Relaxed structures from a DFT study of Mg on Mo's site in Mo (Im-3m)

They can include metastable forms and reference structures, such as a clean host or a free molecule. Learned potentials proposed many of the starting structures, and made any amorphous part.

A periodic cell (MgMo215), relaxed in r2SCAN:
216
Lattice="-9.4532 9.4532 9.4532 9.4532 -9.4532 9.4532 9.4532 9.4532 -9.4532" pbc="T T T"
Mo 7.848 7.848 -7.848
Mo 6.303 6.303 -6.303
Mo 9.453 6.296 -6.296
Mo 6.296 9.453 -6.296
Mo 4.727 4.727 -4.727
Mo 7.879 4.729 -4.729
Mo 11.027 4.729 -4.729
Mo 4.729 7.879 -4.729
Mo 7.879 7.879 -4.718
Mo 4.729 11.027 -4.729
Mo 6.299 3.15 -3.15
Mo 9.453 3.15 -3.15
Mo 12.607 3.15 -3.15
Mo 3.15 6.299 -3.15
Mo 6.303 6.303 -3.154
Mo 3.15 9.453 -3.15
Mo 3.15 12.607 -3.15
Mo 3.15 3.15 -3.15
Mo 9.453 6.302 -3.149
Mo 6.302 9.453 -3.149
Mo 1.605 1.605 -1.605
Mo 4.735 1.574 -1.574
Mo 7.879 1.575 -1.575
Mo 11.027 1.575 -1.575
Mo 14.171 1.574 -1.574
Mo 1.574 4.735 -1.574
Mo 4.724 4.724 -1.574
Mo 7.877 4.727 -1.576
Mo 11.029 4.727 -1.576
Mo 1.575 7.879 -1.575
Mo 4.727 7.877 -1.576
Mo 7.878 7.878 -1.574
Mo 1.575 11.027 -1.575
Mo 4.727 11.029 -1.576
Mo 1.574 14.171 -1.574
Mg 0 0 0
Mo 3.118 0 0
Mo 6.294 0 0
Mo 9.453 0 0
Mo 12.612 0 0
Mo 15.788 0 0
Mo 0 3.118 0
Mo 3.157 3.157 0
Mo 6.304 3.151 0
Mo 9.453 3.152 0
Mo 12.603 3.151 0
Mo 0 6.294 0
Mo 3.151 6.304 0
Mo 6.303 6.303 0
Mo 9.453 6.301 0
Mo 0 9.453 0
Mo 3.152 9.453 0
Mo 6.301 9.453 0
Mo 0 12.612 0
Mo 3.151 12.603 0
Mo 0 15.788 0
Mo 1.605 -1.605 1.605
Mo 4.735 -1.574 1.574
Mo 7.879 -1.575 1.575
Mo 11.027 -1.575 1.575
Mo 14.171 -1.574 1.574
Mo -1.605 1.605 1.605
Mo 1.605 1.605 1.605
Mo 4.735 1.574 1.574
Mo 7.879 1.575 1.575
Mo 11.027 1.575 1.575
Mo 14.171 1.574 1.574
Mo -1.574 4.735 1.574
Mo 1.574 4.735 1.574
Mo 4.724 4.724 1.574
Mo 7.877 4.727 1.576
Mo 11.029 4.727 1.576
Mo -1.575 7.879 1.575
Mo 1.575 7.879 1.575
Mo 4.727 7.877 1.576
Mo 7.878 7.878 1.574
Mo -1.575 11.027 1.575
Mo 1.575 11.027 1.575
Mo 4.727 11.029 1.576
Mo -1.574 14.171 1.574
Mo 1.574 14.171 1.574
Mo 3.15 -3.15 3.15
Mo 0 0 3.118
Mo -3.15 3.15 3.15
Mo 3.15 3.15 3.15
Mo 9.453 6.302 3.149
Mo 6.302 9.453 3.149
Mo 6.299 -3.15 3.15
Mo 9.453 -3.15 3.15
Mo 12.607 -3.15 3.15
Mo 3.157 0 3.157
Mo 6.304 0 3.151
Mo 9.453 0 3.152
Mo 12.603 0 3.151
Mo 0 3.157 3.157
Mo 6.299 3.15 3.15
Mo 9.453 3.15 3.15
Mo 12.607 3.15 3.15
Mo -3.15 6.299 3.15
Mo 0 6.304 3.151
Mo 3.15 6.299 3.15
Mo 6.303 6.303 3.154
Mo -3.15 9.453 3.15
Mo 0 9.453 3.152
Mo 3.15 9.453 3.15
Mo -3.15 12.607 3.15
Mo 0 12.603 3.151
Mo 3.15 12.607 3.15
Mo 4.727 -4.727 4.727
Mo 7.879 -4.729 4.729
Mo 11.027 -4.729 4.729
Mo 1.574 -1.574 4.735
Mo 4.724 -1.574 4.724
Mo 7.877 -1.576 4.727
Mo 11.029 -1.576 4.727
Mo -1.574 1.574 4.735
Mo 1.574 1.574 4.735
Mo 4.724 1.574 4.724
Mo 7.877 1.576 4.727
Mo 11.029 1.576 4.727
Mo -4.727 4.727 4.727
Mo -1.574 4.724 4.724
Mo 1.574 4.724 4.724
Mo 4.727 4.727 4.727
Mo 7.879 4.729 4.729
Mo 11.027 4.729 4.729
Mo -4.729 7.879 4.729
Mo -1.576 7.877 4.727
Mo 1.576 7.877 4.727
Mo 4.729 7.879 4.729
Mo 7.879 7.879 4.718
Mo -4.729 11.027 4.729
Mo -1.576 11.029 4.727
Mo 1.576 11.029 4.727
Mo 4.729 11.027 4.729
Mo 6.303 -6.303 6.303
Mo 9.453 -6.296 6.296
Mo 3.15 -3.15 6.299
Mo 6.303 -3.154 6.303
Mo 9.453 -3.149 6.302
Mo 0 0 6.294
Mo 3.151 0 6.304
Mo 6.303 0 6.303
Mo 9.453 0 6.301
Mo 9.453 3.149 6.302
Mo -3.15 3.15 6.299
Mo 0 3.151 6.304
Mo 3.15 3.15 6.299
Mo 6.303 3.154 6.303
Mo -6.303 6.303 6.303
Mo -3.154 6.303 6.303
Mo 0 6.303 6.303
Mo 3.154 6.303 6.303
Mo 6.303 6.303 6.303
Mo 9.453 6.296 6.296
Mo -6.296 9.453 6.296
Mo -3.149 9.453 6.302
Mo 0 9.453 6.301
Mo 3.149 9.453 6.302
Mo 6.296 9.453 6.296
Mo 7.848 -7.848 7.848
Mo -7.848 7.848 7.848
Mo 7.848 7.848 7.848
Mo 4.729 -4.729 7.879
Mo 7.879 -4.718 7.879
Mo 1.575 -1.575 7.879
Mo 4.727 -1.576 7.877
Mo 7.878 -1.574 7.878
Mo -1.575 1.575 7.879
Mo 1.575 1.575 7.879
Mo 4.727 1.576 7.877
Mo 7.878 1.574 7.878
Mo -4.729 4.729 7.879
Mo -1.576 4.727 7.877
Mo 1.576 4.727 7.877
Mo 4.729 4.729 7.879
Mo 7.879 4.718 7.879
Mo -4.718 7.879 7.879
Mo -1.574 7.878 7.878
Mo 1.574 7.878 7.878
Mo 4.718 7.879 7.879
Mo 6.296 -6.296 9.453
Mo 3.15 -3.15 9.453
Mo 6.302 -3.149 9.453
Mo 0 0 9.453
Mo 3.152 0 9.453
Mo 6.301 0 9.453
Mo 6.302 3.149 9.453
Mo -3.15 3.15 9.453
Mo 0 3.152 9.453
Mo 3.15 3.15 9.453
Mo -6.296 6.296 9.453
Mo -3.149 6.302 9.453
Mo 0 6.301 9.453
Mo 3.149 6.302 9.453
Mo 6.296 6.296 9.453
Mo 4.729 -4.729 11.027
Mo 1.575 -1.575 11.027
Mo 4.727 -1.576 11.029
Mo -1.575 1.575 11.027
Mo 1.575 1.575 11.027
Mo 4.727 1.576 11.029
Mo -4.729 4.729 11.027
Mo -1.576 4.727 11.029
Mo 1.576 4.727 11.029
Mo 4.729 4.729 11.027
Mo 3.15 -3.15 12.607
Mo 0 0 12.612
Mo 3.151 0 12.603
Mo -3.15 3.15 12.607
Mo 0 3.151 12.603
Mo 3.15 3.15 12.607
Mo 1.574 -1.574 14.171
Mo -1.574 1.574 14.171
Mo 1.574 1.574 14.171
Mo 0 0 15.788
